Relaxed structures from a DFT study of the gas-phase reaction Hf(N(CH3)2)4 + Si(OH)(NH2)3 → Hf(OSi(NH2)3)(N(CH3)2)3 + HN(CH3)2; second reactant: a molecular model of a silanol on nitride, surface modeled: silicon nitride

They can include metastable forms and fragments. Learned potentials proposed many of the starting structures.

The products' complex (8 C, 31 H, 1 Hf, 7 N, 1 O and 1 Si atoms, singlet), relaxed in ωB97X-D3(BJ):
49
pbc="F F F"
Hf 0.127 -0.214 0.095
C -0.069 0.231 3.047
H -1.03 0.219 3.602
H 0.695 0.663 3.726
H 0.208 -0.823 2.869
N -0.169 0.955 1.795
C -0.648 2.296 1.994
H -0.742 2.827 1.034
H 0.026 2.9 2.639
H -1.648 2.319 2.479
C -2.356 -1.671 1.42
H -3.281 -2.015 0.904
H -2.52 -0.631 1.742
H -2.265 -2.288 2.339
N -1.189 -1.762 0.577
C -0.912 -3.121 0.17
H -0.048 -3.156 -0.513
H -0.682 -3.781 1.032
H -1.767 -3.587 -0.367
C 2.314 2.31 0.077
H 3.027 2.979 -0.439
H 2.865 1.496 0.563
H 1.79 2.882 0.854
N 1.33 1.741 -0.852
C 0.637 2.779 -1.621
H 1.346 3.456 -2.131
H 0.021 3.387 -0.943
H -0.013 2.316 -2.376
C 2.552 -1.97 -0.695
H 1.902 -1.999 -1.583
H 3.56 -1.641 -1.026
H 2.664 -3.009 -0.319
N 2.001 -1.085 0.313
C 2.859 -1.017 1.476
H 2.464 -0.306 2.218
H 2.963 -2.001 1.978
H 3.886 -0.685 1.213
N -2.76 -1.366 -2.326
H -2.877 -1.893 -3.179
H -2.81 -1.976 -1.522
Si -1.561 -0.142 -2.291
N -1.923 0.838 -0.846
H -1.935 1.838 -0.997
H -2.755 0.585 -0.328
N -1.66 0.785 -3.733
H -0.872 0.789 -4.36
H -2.533 0.912 -4.22
O -0.026 -0.5 -1.977
H 1.814 1.136 -1.511

The reactants' complex (8 C, 31 H, 1 Hf, 7 N, 1 O and 1 Si atoms, singlet), relaxed in ωB97X-D3(BJ):
49
pbc="F F F"
Hf -0.368 0.041 -0.219
C -0.752 2.287 1.936
H -1.554 1.589 2.227
H -0.259 2.631 2.866
H -1.231 3.173 1.473
N 0.187 1.639 1.032
C 1.199 2.569 0.551
H 1.783 3.007 1.383
H 0.757 3.404 -0.028
H 1.921 2.05 -0.1
C -2.438 1.961 -1.26
H -2.298 2.981 -1.674
H -3.449 1.619 -1.563
H -2.447 2.052 -0.162
N -1.404 1.044 -1.697
C -1.45 0.844 -3.126
H -0.717 0.086 -3.435
H -2.451 0.495 -3.459
H -1.238 1.777 -3.689
C 1.138 -2.085 -1.989
H 0.874 -2.235 -3.056
H 0.446 -2.718 -1.406
H 2.162 -2.49 -1.848
N 1.025 -0.697 -1.594
C 1.782 0.18 -2.463
H 1.571 1.237 -2.228
H 1.53 0.033 -3.532
H 2.879 0.028 -2.374
C -3.133 -1.413 -0.331
H -2.947 -1.149 -1.384
H -3.285 -2.511 -0.278
H -4.092 -0.939 -0.033
N -2.032 -0.974 0.501
C -2.268 -1.273 1.896
H -1.497 -0.818 2.543
H -2.287 -2.364 2.11
H -3.239 -0.865 2.243
N 3.105 -1.983 3.125
H 3.717 -2.736 2.866
H 2.989 -1.872 4.118
Si 2.325 -0.977 2.002
N 0.828 -1.583 1.254
H 0.16 -1.894 1.95
H 1.006 -2.377 0.647
N 3.307 -0.811 0.623
H 4.26 -0.491 0.671
H 2.858 -0.633 -0.266
O 1.829 0.315 2.864
H 1.2 0.847 2.31
